Relaxed crystal structures

PrPO4 (I41/amd), relaxed in r2SCAN:
{"group": "I4_1/amd", "origin": 2, "cell": {"a": 7.168, "c": 6.262}, "sites": [["Pr", "4a", 0, 0.75, 0.125], ["P", "4b", 0, 0.25, 0.375], ["O", "16h", 0, 0.08, 0.2236]]}
